Relaxed point defects in Hf2S3 (C2/m)

Each is one defect in a periodic cell, named by the atoms that it adds and removes. Nearby atoms may have rearranged, and its site needn't be the most stable one. Unless it was free, the lattice is the bulk crystal's, which may come from another functional.

One interstitial He atom (HeHf20S30), relaxed in LDA with the lattice free:
51
Lattice="8.0871 0 -5.8494 7.0691 -5.2647 5.8283 14.1383 -21.0589 11.6566" pbc="T T T"
S 9.08 -1.767 -4.313
He 10.136 -3.529 -2.911
S 11.122 -5.295 -1.459
S 8.12 -3.477 -1.516
S 5.113 -1.794 -1.512
S 2.026 -0.006 -1.454
Hf 12.154 -7.067 0.03
Hf 9.11 -5.274 0.016
Hf 6.092 -3.515 0.014
Hf 3.056 -1.828 0.02
S 16.219 -10.559 1.466
S 7.154 -5.274 1.524
S 4.064 -3.477 1.544
S 13.154 -8.737 1.558
S 10.096 -7.068 1.562
Hf 5.081 -5.277 2.905
Hf 11.142 -5.269 2.878
Hf 14.173 -10.542 2.952
S 18.255 -14.003 4.305
S 15.214 -12.335 4.296
S 12.1 -10.538 4.333
S 9.158 -8.739 4.301
S 6.11 -7.065 4.316
Hf 22.221 -21.05 5.82
Hf 19.258 -15.785 5.844
Hf 16.201 -13.975 5.838
Hf 13.161 -12.298 5.842
Hf 10.144 -10.539 5.84
Hf 7.108 -8.748 5.841
S 20.281 -21.059 7.336
S 17.228 -15.8 7.31
S 23.224 -19.268 7.359
S 20.213 -17.595 7.369
S 14.142 -14.009 7.371
S 11.109 -12.335 7.389
Hf 24.274 -21.051 8.746
Hf 15.18 -15.798 8.806
S 25.33 -22.826 10.148
S 19.25 -19.274 10.142
S 16.227 -17.598 10.122
S 22.225 -21.062 10.192
S 13.111 -15.794 10.177
Hf 26.284 -24.542 11.672
Hf 23.267 -22.887 11.665
Hf 20.231 -21.062 11.671
Hf 17.191 -19.24 11.675
Hf 14.169 -17.596 11.655
S 18.236 -21.062 13.15
S 24.234 -24.533 13.212
S 21.21 -22.853 13.197
S 20.238 -24.531 15.955
